Relaxed structures from a DFT study of the etch step NF3(g) → 3 F (each on 1 Si) + N (on 1 N), with the surface's Si-N parted (NF3 breaking its N-F bond) on bare β-Si3N4(0001)

They can include metastable forms, forms that only their symmetry keeps from distorting, and reference structures, such as a clean host or a free molecule. Many lattices were held, and may come from another functional. Learned potentials proposed many of the starting structures, and made any amorphous part.

A slab (3 F, 18 H, 61 N and 45 Si atoms), relaxed in r2SCAN+rVV10 with the first 60 atoms held:
127
Lattice="13.1581 0 0 -6.5791 11.3953 0 0 0 25" pbc="T T F"
H 10.907 0.976 6
H 6.859 1.361 6
H 1.971 1.461 6
H 4.328 4.775 6
H 0.28 5.159 6
H 8.55 5.26 6
H -2.251 8.573 6
H 6.859 8.958 6
H 1.971 9.058 6
H 4.546 1.866 6.36
H -0.657 2.727 6.36
H 9.269 3.005 6.359
H -2.033 5.664 6.36
H 5.922 6.525 6.36
H 2.689 6.803 6.359
H 4.546 9.463 6.36
H -0.657 10.323 6.36
H -3.89 10.602 6.359
N 8.772 0 7.197
Si 10.487 0.212 7.197
Si 7.731 1.379 7.197
Si 1.52 2.207 7.197
N -0.203 2.392 7.197
N 4.609 2.426 7.197
N 8.752 2.779 7.197
N 2.193 3.798 7.197
Si 3.908 4.011 7.197
Si 1.152 5.177 7.197
Si 8.099 6.006 7.197
N -1.97 6.225 7.197
N 6.376 6.191 7.197
N 2.173 6.577 7.197
N -4.386 7.597 7.197
Si -2.672 7.809 7.197
Si 7.731 8.975 7.197
Si 1.52 9.804 7.197
N -0.203 9.989 7.197
N 4.609 10.023 7.197
N -4.406 10.375 7.197
N 4.386 0 8.649
N 10.985 1.02 8.649
N 1.97 1.372 8.649
N 6.783 1.406 8.649
Si 5.059 1.591 8.649
Si -1.152 2.42 8.649
Si 9.251 3.586 8.649
N -2.193 3.799 8.649
N 4.406 4.818 8.649
N 0.203 5.205 8.649
N 8.549 5.171 8.649
Si -1.52 5.389 8.649
Si 5.427 6.218 8.649
Si 2.672 7.384 8.649
N 4.386 7.597 8.649
N -2.173 8.617 8.649
N 1.97 8.969 8.649
N 6.782 9.003 8.649
Si 5.059 9.188 8.649
Si -1.152 10.017 8.649
Si -3.908 11.183 8.649
Si 10.458 0.172 10.026
Si 7.74 1.394 10.094
Si 1.506 2.199 10.117
N -0.198 2.426 10.081
N 4.695 2.413 10.132
N 8.703 2.83 10.111
N 2.216 3.784 10.121
Si 3.939 3.983 10.086
Si 1.165 5.183 10.072
Si 8.052 6.023 10.064
N 6.32 6.146 10.128
N -1.937 6.224 10.092
N 2.13 6.637 10.12
N -4.391 7.616 10.108
Si -2.659 7.771 10.101
Si 7.756 9.012 10.066
N -0.213 9.946 10.135
N 4.644 10.011 10.092
N -4.397 10.417 10.111
N 2.172 11.38 10.091
Si 1.539 9.786 10.155
N 10.858 1.149 11.314
Si -1.341 10.016 11.413
Si -1.24 2.466 11.463
N 0.175 5.056 11.491
N 8.608 5.274 11.505
N 6.817 8.94 11.538
N 4.375 0.034 11.62
N 6.881 1.25 11.647
N 1.861 1.38 11.613
Si 9.223 3.664 11.618
N -2.215 3.84 11.562
N 4.256 4.8 11.586
Si -1.536 5.42 11.624
N -2.212 8.595 11.585
Si 5.109 9.15 11.553
Si 5.13 1.626 11.684
Si 5.382 6.154 11.683
Si 2.647 7.371 11.663
N 4.378 7.593 11.657
N 2.114 9.095 11.666
Si -3.968 11.213 11.654
Si 11.111 0.518 12.844
Si 8.183 1.5 12.794
Si 3.618 3.693 12.765
Si 1.259 5.172 12.777
Si 7.925 6.139 12.788
Si -5.167 8.977 12.786
N 4.586 10.17 12.855
N -0.605 1.761 12.969
N 4.541 2.404 13.033
N 8.698 2.993 13.045
N 6.345 6.148 13.045
N -1.868 6.218 13.018
N 2.166 6.472 12.992
Si 2.847 9.968 13.021
N -4.386 10.349 13.01
Si 1.139 1.972 13.096
Si -2.592 7.665 13.078
N -0.328 10.086 13.125
N 1.909 3.644 13.209
N 8.784 7.542 13.242
N 9.24 0.271 13.302
N -0.098 10.254 14.188
F -2.176 8.608 14.287
F 2.455 9.145 14.308
F 1.636 1.289 14.419

A slab (3 F, 18 H, 61 N and 45 Si atoms), relaxed in r2SCAN+rVV10 with the first 60 atoms held:
127
Lattice="13.1581 0 0 -6.5791 11.3953 0 0 0 25" pbc="T T F"
H 10.907 0.976 6
H 6.859 1.361 6
H 1.971 1.461 6
H 4.328 4.775 6
H 0.28 5.159 6
H 8.55 5.26 6
H -2.251 8.573 6
H 6.859 8.958 6
H 1.971 9.058 6
H 4.546 1.866 6.36
H -0.657 2.727 6.36
H 9.269 3.005 6.359
H -2.033 5.664 6.36
H 5.922 6.525 6.36
H 2.689 6.803 6.359
H 4.546 9.463 6.36
H -0.657 10.323 6.36
H -3.89 10.602 6.359
N 8.772 0 7.197
Si 10.487 0.212 7.197
Si 7.731 1.379 7.197
Si 1.52 2.207 7.197
N -0.203 2.392 7.197
N 4.609 2.426 7.197
N 8.752 2.779 7.197
N 2.193 3.798 7.197
Si 3.908 4.011 7.197
Si 1.152 5.177 7.197
Si 8.099 6.006 7.197
N -1.97 6.225 7.197
N 6.376 6.191 7.197
N 2.173 6.577 7.197
N -4.386 7.597 7.197
Si -2.672 7.809 7.197
Si 7.731 8.975 7.197
Si 1.52 9.804 7.197
N -0.203 9.989 7.197
N 4.609 10.023 7.197
N -4.406 10.375 7.197
N 4.386 0 8.649
N 10.985 1.02 8.649
N 1.97 1.372 8.649
N 6.783 1.406 8.649
Si 5.059 1.591 8.649
Si -1.152 2.42 8.649
Si 9.251 3.586 8.649
N -2.193 3.799 8.649
N 4.406 4.818 8.649
N 0.203 5.205 8.649
N 8.549 5.171 8.649
Si -1.52 5.389 8.649
Si 5.427 6.218 8.649
Si 2.672 7.384 8.649
N 4.386 7.597 8.649
N -2.173 8.617 8.649
N 1.97 8.969 8.649
N 6.782 9.003 8.649
Si 5.059 9.188 8.649
Si -1.152 10.017 8.649
Si -3.908 11.183 8.649
N 8.771 -0.001 10.116
Si 10.502 0.187 10.072
Si 7.747 1.406 10.072
Si 1.487 2.201 10.092
N -0.234 2.356 10.114
N 4.656 2.415 10.114
N 8.734 2.824 10.113
N 2.195 3.793 10.118
Si 3.922 3.981 10.069
Si 1.169 5.199 10.07
Si 8.066 6.006 10.072
N -1.924 6.216 10.113
N 6.344 6.157 10.114
N 2.158 6.62 10.112
N -4.385 7.596 10.118
Si -2.655 7.78 10.072
Si 7.747 9.001 10.069
Si 1.488 9.804 10.072
N -0.234 9.95 10.114
N 4.656 10.015 10.114
N -4.419 10.416 10.11
N 10.892 1.037 11.54
N 6.818 1.327 11.548
N 4.321 4.828 11.54
N 0.235 5.122 11.538
N 8.597 5.239 11.544
N -2.258 8.622 11.548
N 6.816 8.918 11.541
N 2.023 9.04 11.546
N 2.014 1.429 11.57
Si 5.084 1.578 11.636
Si -1.17 2.413 11.639
Si 9.251 3.614 11.633
N 10.961 3.801 11.581
Si -1.494 5.373 11.633
Si 5.4 6.204 11.635
Si 2.668 7.409 11.636
N 4.384 7.598 11.59
Si 5.083 9.175 11.635
Si -1.174 9.999 11.637
Si -3.905 11.206 11.626
N -2.19 11.393 11.589
Si 7.964 1.47 12.789
Si 3.856 3.769 12.778
Si 1.382 5.252 12.778
Si 7.903 6.15 12.791
Si -2.706 7.558 12.789
Si -5.195 9.047 12.778
Si 1.331 9.96 12.79
Si 3.878 11.373 12.787
Si 1.335 2.291 12.88
N -0.262 2.347 13.037
N 4.639 2.396 13.037
N 8.762 2.833 13.042
N -1.93 6.184 13.042
N 6.324 6.178 13.042
N 2.178 6.618 13.035
N -0.249 9.978 13.043
N 4.656 9.997 13.041
N -4.383 10.401 13.028
N 2.186 3.792 13.242
N 8.778 0.002 13.257
N 8.773 7.585 13.258
N 1.781 1.39 14.786
F 2.986 0.883 15.102
F 0.893 0.443 15.155
F 1.59 2.377 15.722
